Relaxed surfaces of Mn3As2O8 (P21/c)

Miller indices refer to the conventional cell with roughly a = 9.1 Å, b = 11.8 Å, c = 6.4 Å, beta = 98.7°. A slab's termination, or an adsorbate's site, needn't be the most stable one. Unless it was free, the lattice is the bulk crystal's, which may come from another functional.

A (10-1) slab with O2H added as an adsorbate (16 As, 1 H, 24 Mn and 66 O atoms, net moment 1 μB), relaxed in r2SCAN+U with the first 32 atoms held:
107
Lattice="10.335 0 0 0 11.8176 0 0 0 25.4504" pbc="T T F"
O 7.85 0.954 5.819
O 9.523 3.141 6.23
O 1.616 4.858 6.639
O 9.988 6.674 6.559
Mn 6.258 0.1 6.671
O 2.172 1.252 6.725
O 1.717 8.552 6.725
Mn 10.166 4.846 6.767
As 5.135 6.519 6.786
O 5.024 1.878 6.856
As 8.67 1.881 6.941
O 4.298 11.221 7.147
As 3.663 1.003 7.384
O 4.196 5.093 7.444
O 6.608 5.794 7.479
Mn 3.376 9.373 7.488
Mn 5.815 3.708 7.634
As 0.578 7.682 7.58
O 9.684 0.888 7.877
O 4.748 7.832 7.914
O 7.533 2.524 8.047
O 7.189 10.725 8.075
Mn 2.456 4.994 8.227
O 9.777 8.653 8.354
Mn 9.591 10.662 8.397
Mn 1.211 1.434 8.653
O 9.169 5.044 8.713
O 1.3 6.696 8.804
O 1.016 3.525 8.935
O 3.383 1.368 9.03
Mn 7.634 6.441 9.093
O 1.215 11.163 9.112
O 2.944 9.179 9.536
As 6.952 10.9 9.74
O 5.732 3.595 9.79
As 10.108 4.223 9.867
O 3.28 4.929 9.985
Mn 4.702 8.147 9.992
O 6.155 0.537 10.098
Mn 7.343 2.27 10.174
O 8.573 10.965 10.241
O 5.74 6.305 10.289
As 1.971 10.306 10.371
As 4.891 4.863 10.529
O 6.173 9.603 10.469
O 9.148 3.119 10.696
O 8.672 7.173 10.73
Mn 4.042 1.071 10.923
Mn 0.653 7.316 10.883
O 0.474 5.133 11.093
O 0.781 9.433 11.233
O 2.95 11.195 11.392
O 0.403 0.585 11.607
O 2.388 2.498 11.772
O 2.428 6.784 12.002
Mn 9.509 10.814 12.041
O 4.581 4.519 12.149
Mn 2.312 4.616 12.123
O 4.463 8.523 12.096
O 7.397 2.185 12.421
As 8.412 6.814 12.372
As 1.274 1.557 12.638
O 7.623 5.335 12.592
Mn 6.14 9.541 12.68
O 4.959 0.985 12.758
O 7.341 11.256 12.787
Mn 8.827 3.649 12.873
O 9.966 6.834 13.032
As 3.429 7.619 13.058
O 7.572 8.089 13.117
As 6.602 0.91 13.187
O 0.169 2.579 13.444
O 2.116 0.836 13.936
Mn 5.468 4.95 13.931
O 10.203 10.689 13.946
O 4.226 6.62 14.153
O 2.604 8.61 14.177
O 1.666 4.987 14.279
Mn 2.086 10.592 14.377
Mn 4.102 1.382 14.708
O 3.928 3.497 14.794
O 5.952 9.333 14.821
O 6.446 1.081 14.856
Mn 0.077 5.992 14.905
O 9.254 4.293 15.028
Mn 7.752 8.362 15.208
O 3.92 11.144 15.268
Mn 10.324 2.522 15.523
O 6.609 5.047 15.49
As 2.642 4.309 15.564
As 9.894 10.999 15.583
O 8.761 6.676 15.684
O 9.252 0.764 15.927
O 1.075 7.157 15.873
Mn 2.831 7.373 15.862
As 4.912 9.98 16.016
O 8.445 10.187 16.02
As 8.084 5.063 16.282
O 1.014 10.699 16.293
O 1.692 3.188 16.367
Mn 7.35 0.073 16.466
O 3.189 5.582 16.525
O 4.044 8.718 16.69
O 5.886 10.794 17.136
O 6.883 1.511 17.536
O 5.505 1.77 17.463
H 5.13 1.072 18.027

A (10-1) slab with O2H added as an adsorbate (16 As, 1 H, 24 Mn and 66 O atoms, net moment 1 μB), relaxed in r2SCAN+U with the first 32 atoms held:
107
Lattice="10.335 0 0 0 11.8176 0 0 0 25.4504" pbc="T T F"
O 7.85 0.954 5.819
O 9.523 3.141 6.23
O 1.616 4.858 6.639
O 9.988 6.674 6.559
Mn 6.258 0.1 6.671
O 2.172 1.252 6.725
O 1.717 8.552 6.725
Mn 10.166 4.846 6.767
As 5.135 6.519 6.786
O 5.024 1.878 6.856
As 8.67 1.881 6.941
O 4.298 11.221 7.147
As 3.663 1.003 7.384
O 4.196 5.093 7.444
O 6.608 5.794 7.479
Mn 3.376 9.373 7.488
Mn 5.815 3.708 7.634
As 0.578 7.682 7.58
O 9.684 0.888 7.877
O 4.748 7.832 7.914
O 7.533 2.524 8.047
O 7.189 10.725 8.075
Mn 2.456 4.994 8.227
O 9.777 8.653 8.354
Mn 9.591 10.662 8.397
Mn 1.211 1.434 8.653
O 9.169 5.044 8.713
O 1.3 6.696 8.804
O 1.016 3.525 8.935
O 3.383 1.368 9.03
Mn 7.634 6.441 9.093
O 1.215 11.163 9.112
O 2.954 9.189 9.539
As 6.948 10.902 9.738
O 5.737 3.595 9.789
As 10.107 4.222 9.866
O 3.281 4.92 9.982
Mn 4.705 8.146 9.994
O 6.152 0.54 10.096
Mn 7.342 2.268 10.182
O 8.567 10.968 10.243
O 5.738 6.303 10.29
As 1.971 10.307 10.373
As 4.891 4.859 10.529
O 6.167 9.611 10.475
O 9.14 3.125 10.697
O 8.672 7.179 10.724
Mn 4.057 1.061 10.922
Mn 0.66 7.311 10.886
O 0.476 5.129 11.092
O 0.782 9.43 11.229
O 2.936 11.202 11.405
O 0.38 0.589 11.588
O 2.41 2.478 11.753
O 2.445 6.774 11.986
Mn 9.5 10.806 12.036
O 4.582 4.509 12.147
Mn 2.314 4.606 12.121
O 4.465 8.527 12.095
As 8.414 6.835 12.368
O 7.395 2.202 12.454
As 1.267 1.559 12.604
O 7.613 5.362 12.601
Mn 6.135 9.561 12.689
O 4.971 0.993 12.771
O 7.342 11.278 12.827
Mn 8.82 3.674 12.868
O 9.973 6.838 13.017
As 3.44 7.606 13.051
O 7.595 8.125 13.11
As 6.607 0.931 13.236
O 0.193 2.625 13.39
O 2.071 0.834 13.926
Mn 5.479 4.945 13.924
O 10.209 10.638 13.922
O 4.242 6.61 14.142
O 2.596 8.588 14.164
O 1.676 5.008 14.273
Mn 2.091 10.574 14.341
Mn 4.043 1.377 14.663
O 3.921 3.494 14.797
O 5.941 9.32 14.81
O 6.438 1.109 14.908
Mn 0.078 5.997 14.891
O 9.267 4.29 15.007
Mn 7.744 8.378 15.209
O 3.923 11.143 15.212
Mn 0.025 2.523 15.461
O 6.614 4.974 15.492
As 2.645 4.328 15.564
As 9.911 10.989 15.551
O 8.741 6.669 15.65
O 9.303 0.767 15.86
O 1.063 7.154 15.876
Mn 2.819 7.393 15.863
As 4.909 9.997 16.003
O 8.448 10.208 16.012
As 8.099 5.05 16.267
O 1.027 10.679 16.264
O 1.681 3.216 16.362
Mn 7.387 0.083 16.501
O 3.201 5.599 16.521
O 4.027 8.736 16.668
O 5.882 10.799 17.111
O 7.051 1.55 17.548
O 7.746 0.914 18.621
H 8.604 1.369 18.62

A (10-1) slab with O2H added as an adsorbate (16 As, 1 H, 24 Mn and 66 O atoms, net moment 1 μB), relaxed in r2SCAN+U with the first 32 atoms held:
107
Lattice="10.335 0 0 0 11.8176 0 0 0 25.4504" pbc="T T F"
O 7.85 0.954 5.819
O 9.523 3.141 6.23
O 1.616 4.858 6.639
O 9.988 6.674 6.559
Mn 6.258 0.1 6.671
O 2.172 1.252 6.725
O 1.717 8.552 6.725
Mn 10.166 4.846 6.767
As 5.135 6.519 6.786
O 5.024 1.878 6.856
As 8.67 1.881 6.941
O 4.298 11.221 7.147
As 3.663 1.003 7.384
O 4.196 5.093 7.444
O 6.608 5.794 7.479
Mn 3.376 9.373 7.488
Mn 5.815 3.708 7.634
As 0.578 7.682 7.58
O 9.684 0.888 7.877
O 4.748 7.832 7.914
O 7.533 2.524 8.047
O 7.189 10.725 8.075
Mn 2.456 4.994 8.227
O 9.777 8.653 8.354
Mn 9.591 10.662 8.397
Mn 1.211 1.434 8.653
O 9.169 5.044 8.713
O 1.3 6.696 8.804
O 1.016 3.525 8.935
O 3.383 1.368 9.03
Mn 7.634 6.441 9.093
O 1.215 11.163 9.112
O 2.942 9.177 9.536
As 6.953 10.898 9.74
O 5.73 3.595 9.79
As 10.108 4.222 9.867
O 3.28 4.931 9.985
Mn 4.701 8.146 9.991
O 6.155 0.535 10.098
Mn 7.342 2.27 10.173
O 8.574 10.963 10.241
O 5.741 6.305 10.288
As 1.971 10.305 10.371
As 4.89 4.863 10.529
O 6.175 9.599 10.467
O 9.149 3.117 10.696
O 8.67 7.172 10.732
Mn 4.04 1.073 10.924
Mn 0.649 7.316 10.882
O 0.473 5.133 11.092
O 0.781 9.434 11.234
O 2.953 11.192 11.391
O 0.411 0.584 11.61
O 2.388 2.5 11.778
O 2.42 6.788 12.005
Mn 9.512 10.817 12.041
O 4.579 4.522 12.149
Mn 2.311 4.617 12.126
O 4.462 8.518 12.094
O 7.398 2.178 12.417
As 8.409 6.808 12.373
As 1.279 1.555 12.645
O 7.621 5.327 12.589
Mn 6.139 9.534 12.678
O 4.956 0.984 12.758
O 7.338 11.249 12.78
Mn 8.827 3.643 12.873
O 9.962 6.83 13.034
As 3.424 7.622 13.059
O 7.567 8.081 13.121
As 6.601 0.903 13.179
O 0.167 2.571 13.45
O 2.124 0.836 13.942
Mn 5.461 4.948 13.934
O 10.198 10.705 13.95
O 4.216 6.618 14.153
O 2.607 8.617 14.18
O 1.66 4.985 14.28
Mn 2.084 10.598 14.392
Mn 4.117 1.383 14.728
O 6.448 1.072 14.849
O 3.926 3.5 14.794
O 5.945 9.326 14.819
Mn 0.07 5.987 14.907
O 9.248 4.288 15.029
Mn 7.743 8.356 15.212
O 3.922 11.142 15.281
Mn 10.318 2.521 15.527
O 6.601 5.049 15.495
As 2.637 4.307 15.564
As 9.885 11.004 15.588
O 8.754 6.671 15.685
O 9.238 0.766 15.939
O 1.065 7.163 15.862
Mn 2.823 7.371 15.857
As 4.908 9.968 16.019
O 8.436 10.187 16.019
As 8.078 5.06 16.285
O 1.004 10.705 16.299
O 1.688 3.184 16.364
Mn 7.334 0.067 16.467
O 3.178 5.584 16.525
O 4.04 8.707 16.693
O 5.891 10.767 17.142
O 5.432 1.728 17.411
O 6.82 1.512 17.507
H 5.082 1.045 18.009

A (10-1) slab with OH added as an adsorbate (16 As, 1 H, 24 Mn and 65 O atoms, net moment 1 μB), relaxed in r2SCAN+U with the first 32 atoms held:
106
Lattice="10.335 0 0 0 11.8176 0 0 0 25.4504" pbc="T T F"
O 7.85 0.954 5.819
O 9.523 3.141 6.23
O 1.616 4.858 6.639
O 9.988 6.674 6.559
Mn 6.258 0.1 6.671
O 2.172 1.252 6.725
O 1.717 8.552 6.725
Mn 10.166 4.846 6.767
As 5.135 6.519 6.786
O 5.024 1.878 6.856
As 8.67 1.881 6.941
O 4.298 11.221 7.147
As 3.663 1.003 7.384
O 4.196 5.093 7.444
O 6.608 5.794 7.479
Mn 3.376 9.373 7.488
Mn 5.815 3.708 7.634
As 0.578 7.682 7.58
O 9.684 0.888 7.877
O 4.748 7.832 7.914
O 7.533 2.524 8.047
O 7.189 10.725 8.075
Mn 2.456 4.994 8.227
O 9.777 8.653 8.354
Mn 9.591 10.662 8.397
Mn 1.211 1.434 8.653
O 9.169 5.044 8.713
O 1.3 6.696 8.804
O 1.016 3.525 8.935
O 3.383 1.368 9.03
Mn 7.634 6.441 9.093
O 1.215 11.163 9.112
O 2.965 9.208 9.537
As 6.944 10.883 9.742
O 5.777 3.618 9.753
As 10.112 4.23 9.866
O 3.287 4.898 9.977
O 6.161 0.529 10.107
Mn 4.669 8.145 10.052
Mn 7.354 2.263 10.165
O 5.713 6.311 10.335
O 8.561 10.931 10.257
As 1.968 10.308 10.375
As 4.899 4.84 10.522
O 6.151 9.603 10.486
O 9.151 3.131 10.698
O 8.67 7.171 10.704
Mn 4.054 1.064 10.913
Mn 0.741 7.291 10.937
O 0.495 5.13 11.091
O 0.801 9.408 11.233
O 2.898 11.23 11.416
O 0.329 0.569 11.597
O 2.402 2.429 11.734
O 2.547 6.738 12.021
O 4.606 4.364 12.108
Mn 2.347 4.571 12.077
Mn 9.488 10.757 12.058
O 4.311 8.713 12.163
As 8.406 6.853 12.345
O 7.394 2.218 12.411
As 1.258 1.518 12.593
O 7.647 5.359 12.611
Mn 6.086 9.568 12.718
O 4.961 1.021 12.758
Mn 8.853 3.649 12.866
O 7.325 11.292 12.877
O 9.974 6.874 12.99
As 3.543 7.548 13.129
O 7.594 8.151 13.075
As 6.598 0.969 13.213
O 0.228 2.615 13.394
Mn 5.624 4.851 13.82
O 2.047 0.787 13.925
O 4.68 6.616 13.885
O 10.294 10.523 13.897
O 1.649 5.081 14.162
Mn 2.161 10.431 14.224
O 2.65 8.351 14.35
Mn 3.989 1.388 14.611
O 3.867 3.527 14.753
Mn 0.027 5.974 14.811
O 6.446 1.215 14.882
O 5.996 9.366 14.869
O 9.325 4.203 15.006
O 3.944 11.126 15.095
Mn 7.755 8.338 15.187
Mn 0.129 2.442 15.471
As 2.626 4.451 15.451
O 6.663 4.59 15.454
O 8.641 6.548 15.506
As 10.035 10.86 15.548
O 9.434 0.652 15.823
O 0.912 7.073 15.988
As 4.889 10.032 16.007
O 8.63 10.024 16.038
As 8.115 4.919 16.222
O 3.292 5.819 16.227
O 1.181 10.533 16.198
Mn 7.381 11.775 16.225
Mn 2.561 7.539 16.317
O 1.653 3.448 16.372
O 3.994 8.811 16.708
O 5.807 10.908 17.102
O 2.288 7.544 18.071
H 1.494 7.022 18.245

A (10-1) slab with OH added as an adsorbate (16 As, 1 H, 24 Mn and 65 O atoms, net moment 1 μB), relaxed in r2SCAN+U with the first 32 atoms held:
106
Lattice="10.335 0 0 0 11.8176 0 0 0 25.4504" pbc="T T F"
O 7.85 0.954 5.819
O 9.523 3.141 6.23
O 1.616 4.858 6.639
O 9.988 6.674 6.559
Mn 6.258 0.1 6.671
O 2.172 1.252 6.725
O 1.717 8.552 6.725
Mn 10.166 4.846 6.767
As 5.135 6.519 6.786
O 5.024 1.878 6.856
As 8.67 1.881 6.941
O 4.298 11.221 7.147
As 3.663 1.003 7.384
O 4.196 5.093 7.444
O 6.608 5.794 7.479
Mn 3.376 9.373 7.488
Mn 5.815 3.708 7.634
As 0.578 7.682 7.58
O 9.684 0.888 7.877
O 4.748 7.832 7.914
O 7.533 2.524 8.047
O 7.189 10.725 8.075
Mn 2.456 4.994 8.227
O 9.777 8.653 8.354
Mn 9.591 10.662 8.397
Mn 1.211 1.434 8.653
O 9.169 5.044 8.713
O 1.3 6.696 8.804
O 1.016 3.525 8.935
O 3.383 1.368 9.03
Mn 7.634 6.441 9.093
O 1.215 11.163 9.112
O 3.001 9.233 9.548
As 6.93 10.911 9.737
O 5.724 3.603 9.768
As 10.128 4.254 9.869
O 3.282 4.973 9.994
Mn 4.72 8.164 10.035
O 6.128 0.552 10.081
Mn 7.353 2.283 10.163
O 8.552 10.988 10.232
O 5.756 6.319 10.278
As 1.948 10.284 10.367
As 4.897 4.885 10.486
O 6.166 9.631 10.502
O 9.121 3.218 10.724
O 8.568 7.098 10.788
Mn 4.057 1.055 10.934
Mn 0.689 7.273 11.015
O 0.556 5.156 11.058
O 0.767 9.386 11.195
O 0.316 0.655 11.435
O 2.857 11.174 11.488
O 2.411 2.509 11.644
Mn 9.441 10.879 12.029
O 4.627 4.519 12.118
O 4.495 8.513 12.135
Mn 2.325 4.627 12.195
O 2.474 6.769 12.17
O 7.349 2.28 12.347
As 1.22 1.613 12.45
As 8.283 6.799 12.427
O 7.384 5.345 12.705
O 4.93 1.136 12.808
Mn 6.115 9.6 12.777
O 7.283 11.362 12.803
Mn 8.786 3.687 12.902
O 9.841 6.604 13.022
As 6.578 1.042 13.213
As 3.576 7.552 13.194
O 7.566 8.125 13.18
O 0.197 2.696 13.267
Mn 5.631 4.849 13.738
O 1.977 0.858 13.775
O 0.042 10.56 13.755
Mn 2.323 10.609 13.792
O 4.562 6.538 14.075
O 2.823 8.657 14.237
O 1.721 4.971 14.313
O 4.184 3.728 14.533
Mn 3.808 1.564 14.686
O 6.682 1.323 14.858
Mn 0.091 5.963 14.936
O 6.012 9.441 14.909
O 4.021 11.311 14.966
O 9.35 4.167 15.058
Mn 0.301 2.372 15.334
O 6.586 4.636 15.282
Mn 7.734 8.318 15.308
As 10.178 10.786 15.428
As 2.853 4.347 15.495
O 8.578 6.492 15.646
O 0.798 7.421 15.552
O 9.647 0.587 15.773
O 2.236 2.771 15.85
O 8.746 10.007 15.932
As 4.911 10.252 15.98
O 1.34 10.391 16.014
As 8.042 4.87 16.167
Mn 2.258 8.316 16.234
Mn 7.557 11.813 16.162
O 3.087 5.383 16.715
O 3.952 9.152 16.768
O 5.892 11.137 17.013
O 1.878 7.99 17.963
H 1.714 7.045 18.071

A (10-1) slab with OH added as an adsorbate (16 As, 1 H, 24 Mn and 65 O atoms, net moment 1 μB), relaxed in r2SCAN+U with the first 32 atoms held:
106
Lattice="10.335 0 0 0 11.8176 0 0 0 25.4504" pbc="T T F"
O 7.85 0.954 5.819
O 9.523 3.141 6.23
O 1.616 4.858 6.639
O 9.988 6.674 6.559
Mn 6.258 0.1 6.671
O 2.172 1.252 6.725
O 1.717 8.552 6.725
Mn 10.166 4.846 6.767
As 5.135 6.519 6.786
O 5.024 1.878 6.856
As 8.67 1.881 6.941
O 4.298 11.221 7.147
As 3.663 1.003 7.384
O 4.196 5.093 7.444
O 6.608 5.794 7.479
Mn 3.376 9.373 7.488
Mn 5.815 3.708 7.634
As 0.578 7.682 7.58
O 9.684 0.888 7.877
O 4.748 7.832 7.914
O 7.533 2.524 8.047
O 7.189 10.725 8.075
Mn 2.456 4.994 8.227
O 9.777 8.653 8.354
Mn 9.591 10.662 8.397
Mn 1.211 1.434 8.653
O 9.169 5.044 8.713
O 1.3 6.696 8.804
O 1.016 3.525 8.935
O 3.383 1.368 9.03
Mn 7.634 6.441 9.093
O 1.215 11.163 9.112
O 2.999 9.231 9.547
As 6.931 10.912 9.737
O 5.731 3.609 9.763
As 10.128 4.254 9.869
O 3.282 4.97 9.993
Mn 4.719 8.167 10.037
O 6.13 0.552 10.082
Mn 7.353 2.284 10.164
O 8.554 10.988 10.231
O 5.754 6.325 10.281
As 1.949 10.284 10.367
As 4.898 4.887 10.482
O 6.169 9.63 10.503
O 9.122 3.215 10.724
O 8.58 7.087 10.789
Mn 4.057 1.05 10.933
Mn 0.702 7.27 11.01
O 0.556 5.152 11.062
O 0.769 9.382 11.193
O 0.314 0.652 11.44
O 2.856 11.176 11.485
O 2.419 2.499 11.648
Mn 9.444 10.871 12.026
O 4.633 4.513 12.111
O 4.483 8.533 12.142
Mn 2.328 4.618 12.198
O 2.487 6.76 12.166
O 7.351 2.276 12.352
As 8.298 6.796 12.431
As 1.227 1.603 12.452
O 7.402 5.339 12.707
O 4.933 1.126 12.808
Mn 6.12 9.597 12.776
O 7.287 11.358 12.804
Mn 8.795 3.678 12.902
O 9.854 6.617 13.035
As 6.58 1.036 13.214
As 3.585 7.546 13.194
O 7.571 8.122 13.177
O 0.212 2.698 13.266
Mn 5.64 4.835 13.73
O 1.977 0.845 13.78
O 0.03 10.54 13.755
Mn 2.32 10.591 13.828
O 4.591 6.539 14.059
O 1.726 4.975 14.324
O 2.808 8.622 14.251
O 4.187 3.72 14.507
Mn 3.816 1.555 14.682
O 6.676 1.312 14.86
O 6.029 9.445 14.91
Mn 0.098 5.958 14.956
O 4.029 11.301 14.973
O 9.36 4.162 15.061
Mn 0.318 2.374 15.333
O 6.597 4.601 15.271
Mn 7.749 8.32 15.304
As 10.181 10.789 15.426
As 2.875 4.348 15.492
O 8.572 6.485 15.64
O 0.803 7.389 15.651
O 9.646 0.592 15.763
O 2.254 2.773 15.849
O 8.76 10.005 15.952
As 4.927 10.248 15.985
O 1.355 10.412 15.993
As 8.043 4.859 16.163
Mn 7.564 11.813 16.165
Mn 2.294 8.291 16.253
O 3.153 5.39 16.694
O 3.981 9.135 16.771
O 5.903 11.136 17.02
O 1.906 8.06 17.993
H 1.277 7.336 18.078

A (10-1) slab (16 As, 24 Mn and 64 O atoms, net moment 2 μB), relaxed in r2SCAN+U with the first 32 atoms held:
104
Lattice="10.335 0 0 0 11.8176 0 0 0 25.4504" pbc="T T F"
O 7.85 0.954 5.819
O 9.523 3.141 6.23
O 1.616 4.858 6.639
O 9.988 6.674 6.559
Mn 6.258 0.1 6.671
O 2.172 1.252 6.725
O 1.717 8.552 6.725
Mn 10.166 4.846 6.767
As 5.135 6.519 6.786
O 5.024 1.878 6.856
As 8.67 1.881 6.941
O 4.298 11.221 7.147
As 3.663 1.003 7.384
O 4.196 5.093 7.444
O 6.608 5.794 7.479
Mn 3.376 9.373 7.488
Mn 5.815 3.708 7.634
As 0.578 7.682 7.58
O 9.684 0.888 7.877
O 4.748 7.832 7.914
O 7.533 2.524 8.047
O 7.189 10.725 8.075
Mn 2.456 4.994 8.227
O 9.777 8.653 8.354
Mn 9.591 10.662 8.397
Mn 1.211 1.434 8.653
O 9.169 5.044 8.713
O 1.3 6.696 8.804
O 1.016 3.525 8.935
O 3.383 1.368 9.03
Mn 7.634 6.441 9.093
O 1.215 11.163 9.112
O 2.999 9.229 9.545
As 6.943 10.912 9.741
O 5.717 3.59 9.762
As 10.125 4.25 9.871
O 3.276 4.955 9.983
Mn 4.737 8.163 10.016
O 6.137 0.55 10.087
Mn 7.352 2.284 10.163
O 8.564 10.984 10.244
O 5.755 6.306 10.266
As 1.945 10.277 10.362
As 4.89 4.876 10.476
O 6.179 9.631 10.5
O 9.12 3.209 10.725
O 8.572 7.084 10.8
Mn 4.056 1.063 10.93
Mn 0.688 7.264 11.004
O 0.546 5.15 11.066
O 0.764 9.384 11.196
O 0.311 0.644 11.468
O 2.856 11.168 11.484
O 2.403 2.507 11.638
O 4.619 4.509 12.105
O 2.493 6.748 12.103
O 4.529 8.498 12.095
Mn 9.452 10.86 12.06
Mn 2.313 4.622 12.22
O 7.336 2.275 12.349
As 8.287 6.798 12.443
As 1.218 1.621 12.462
O 7.38 5.348 12.723
O 4.921 1.095 12.808
Mn 6.116 9.597 12.781
O 7.298 11.355 12.824
Mn 8.772 3.684 12.918
O 9.84 6.614 13.054
As 3.572 7.554 13.135
As 6.571 1.033 13.211
O 7.568 8.134 13.182
O 0.206 2.716 13.275
Mn 5.601 4.844 13.735
Mn 2.362 10.627 13.698
O 1.988 0.867 13.782
O 0.103 10.548 13.79
O 4.538 6.551 14.051
O 2.757 8.665 14.106
O 1.695 5.008 14.353
O 4.135 3.727 14.493
Mn 3.809 1.568 14.706
O 6.649 1.324 14.856
O 5.976 9.448 14.922
Mn 0.038 5.965 15.002
O 3.975 11.308 15.019
O 9.29 4.126 15.07
Mn 0.287 2.387 15.348
O 6.53 4.569 15.282
Mn 7.694 8.307 15.313
As 2.845 4.37 15.506
As 10.175 10.77 15.456
O 8.484 6.459 15.63
O 9.648 0.581 15.774
O 0.701 7.33 15.806
O 2.219 2.798 15.875
O 8.709 10.011 15.896
As 4.902 10.263 16.019
Mn 7.554 0.004 16.14
As 7.981 4.833 16.167
Mn 2.255 8.361 16.195
O 1.261 10.337 16.177
O 3.185 5.393 16.709
O 3.974 9.163 16.842
O 5.899 11.167 17.024

A (10-1) slab with O added as an adsorbate (16 As, 24 Mn and 65 O atoms), relaxed in r2SCAN+U with the first 32 atoms held:
105
Lattice="10.335 0 0 0 11.8176 0 0 0 25.4504" pbc="T T F"
O 7.85 0.954 5.819
O 9.523 3.141 6.23
O 1.616 4.858 6.639
O 9.988 6.674 6.559
Mn 6.258 0.1 6.671
O 2.172 1.252 6.725
O 1.717 8.552 6.725
Mn 10.166 4.846 6.767
As 5.135 6.519 6.786
O 5.024 1.878 6.856
As 8.67 1.881 6.941
O 4.298 11.221 7.147
As 3.663 1.003 7.384
O 4.196 5.093 7.444
O 6.608 5.794 7.479
Mn 3.376 9.373 7.488
Mn 5.815 3.708 7.634
As 0.578 7.682 7.58
O 9.684 0.888 7.877
O 4.748 7.832 7.914
O 7.533 2.524 8.047
O 7.189 10.725 8.075
Mn 2.456 4.994 8.227
O 9.777 8.653 8.354
Mn 9.591 10.662 8.397
Mn 1.211 1.434 8.653
O 9.169 5.044 8.713
O 1.3 6.696 8.804
O 1.016 3.525 8.935
O 3.383 1.368 9.03
Mn 7.634 6.441 9.093
O 1.215 11.163 9.112
O 2.948 9.172 9.543
As 6.957 10.915 9.742
O 5.702 3.587 9.804
As 10.109 4.224 9.863
O 3.279 4.964 9.993
Mn 4.723 8.154 9.989
O 6.161 0.555 10.091
Mn 7.334 2.288 10.175
O 5.758 6.3 10.257
O 8.573 10.966 10.26
As 1.971 10.304 10.371
As 4.892 4.88 10.535
O 6.158 9.642 10.493
O 9.144 3.125 10.695
O 8.639 7.198 10.715
Mn 4.047 1.063 10.916
Mn 0.622 7.33 10.886
O 0.477 5.144 11.075
O 0.773 9.441 11.227
O 2.973 11.175 11.387
O 0.434 0.57 11.574
O 2.381 2.522 11.738
O 2.378 6.858 12.045
Mn 2.311 4.65 12.098
O 4.613 8.356 12.111
Mn 9.525 10.826 12.073
O 4.57 4.591 12.167
O 7.323 2.271 12.425
As 8.369 6.823 12.352
As 1.266 1.581 12.6
O 7.562 5.353 12.575
Mn 6.164 9.589 12.704
O 4.933 0.986 12.766
Mn 8.8 3.677 12.854
O 7.353 11.352 12.855
O 9.932 6.779 12.978
As 3.433 7.655 13.071
O 7.595 8.118 13.128
As 6.571 0.989 13.217
O 0.115 2.557 13.388
O 2.109 0.896 13.918
Mn 5.44 4.99 13.969
O 10.231 10.65 13.969
O 1.635 4.822 14.207
O 4.052 6.592 14.243
O 2.839 8.799 14.176
Mn 2.097 10.662 14.425
Mn 4.05 1.375 14.699
Mn 0.078 5.892 14.801
O 6.121 9.523 14.823
O 6.369 1.233 14.89
O 3.972 3.52 14.877
O 9.239 4.271 14.993
Mn 7.87 8.401 15.219
O 1.202 7.195 15.251
O 3.948 11.133 15.315
Mn 0.027 2.485 15.475
O 6.617 5.144 15.499
As 2.618 4.309 15.551
As 9.935 11.049 15.603
O 8.844 6.659 15.683
O 9.199 0.793 15.804
Mn 2.862 7.416 15.824
As 4.968 9.961 16.029
O 8.632 10.1 16.141
As 8.107 5.09 16.268
O 1.095 10.995 16.286
Mn 7.273 11.805 16.301
O 1.686 3.196 16.379
O 3.037 5.649 16.515
O 4.34 8.492 16.559
O 1.988 8.18 17.115
O 5.844 10.767 17.21

A (10-1) slab with O2H added as an adsorbate (16 As, 1 H, 24 Mn and 66 O atoms, net moment 1 μB), relaxed in r2SCAN+U with the first 32 atoms held:
107
Lattice="10.335 0 0 0 11.8176 0 0 0 25.4504" pbc="T T F"
O 7.85 0.954 5.819
O 9.523 3.141 6.23
O 1.616 4.858 6.639
O 9.988 6.674 6.559
Mn 6.258 0.1 6.671
O 2.172 1.252 6.725
O 1.717 8.552 6.725
Mn 10.166 4.846 6.767
As 5.135 6.519 6.786
O 5.024 1.878 6.856
As 8.67 1.881 6.941
O 4.298 11.221 7.147
As 3.663 1.003 7.384
O 4.196 5.093 7.444
O 6.608 5.794 7.479
Mn 3.376 9.373 7.488
Mn 5.815 3.708 7.634
As 0.578 7.682 7.58
O 9.684 0.888 7.877
O 4.748 7.832 7.914
O 7.533 2.524 8.047
O 7.189 10.725 8.075
Mn 2.456 4.994 8.227
O 9.777 8.653 8.354
Mn 9.591 10.662 8.397
Mn 1.211 1.434 8.653
O 9.169 5.044 8.713
O 1.3 6.696 8.804
O 1.016 3.525 8.935
O 3.383 1.368 9.03
Mn 7.634 6.441 9.093
O 1.215 11.163 9.112
O 2.981 9.223 9.543
As 6.944 10.894 9.739
O 5.743 3.599 9.763
As 10.113 4.229 9.868
O 3.274 4.922 9.978
Mn 4.695 8.139 10.022
O 6.15 0.533 10.106
Mn 7.347 2.273 10.166
O 8.561 10.958 10.249
O 5.721 6.299 10.317
As 1.964 10.305 10.376
As 4.882 4.842 10.522
O 6.166 9.605 10.48
O 9.145 3.134 10.696
O 8.654 7.179 10.711
Mn 4.05 1.06 10.917
Mn 0.704 7.287 10.938
O 0.494 5.13 11.091
O 0.791 9.408 11.225
O 2.886 11.207 11.456
O 0.346 0.582 11.565
O 2.405 2.459 11.704
O 2.511 6.75 12.037
Mn 9.486 10.785 12.042
O 4.582 4.413 12.118
Mn 2.326 4.592 12.145
O 4.396 8.634 12.122
O 7.395 2.209 12.401
As 8.397 6.838 12.352
As 1.251 1.559 12.557
O 7.617 5.356 12.605
Mn 6.125 9.559 12.698
O 4.957 1.033 12.769
Mn 8.821 3.664 12.88
O 7.322 11.29 12.864
O 9.959 6.851 12.994
As 3.54 7.556 13.103
O 7.583 8.13 13.098
As 6.597 0.967 13.211
O 0.21 2.638 13.354
O 2.049 0.848 13.899
Mn 5.551 4.853 13.871
O 10.317 10.564 13.863
O 4.551 6.61 14.008
Mn 2.193 10.549 14.059
O 1.647 5.062 14.243
O 2.676 8.517 14.236
Mn 3.986 1.473 14.62
O 3.889 3.564 14.752
O 6.48 1.199 14.882
Mn 0.007 5.955 14.864
O 5.987 9.358 14.873
O 9.337 4.19 15.016
O 3.96 11.185 15.092
Mn 7.786 8.317 15.199
Mn 0.166 2.428 15.44
O 6.666 4.488 15.43
As 2.647 4.448 15.545
O 8.579 6.501 15.548
As 10.087 10.835 15.527
O 9.495 0.625 15.839
O 0.799 7.285 15.801
O 8.669 10.012 16.01
As 4.927 10.11 15.978
Mn 2.478 7.746 16.095
O 1.247 10.491 16.142
As 8.088 4.861 16.232
Mn 7.456 11.796 16.221
O 1.725 3.296 16.355
O 3.151 5.771 16.419
O 4.002 8.891 16.728
O 5.851 10.938 17.1
O 1.998 7.869 18.099
H 3.54 8.867 18.146
O 2.858 8.517 18.852
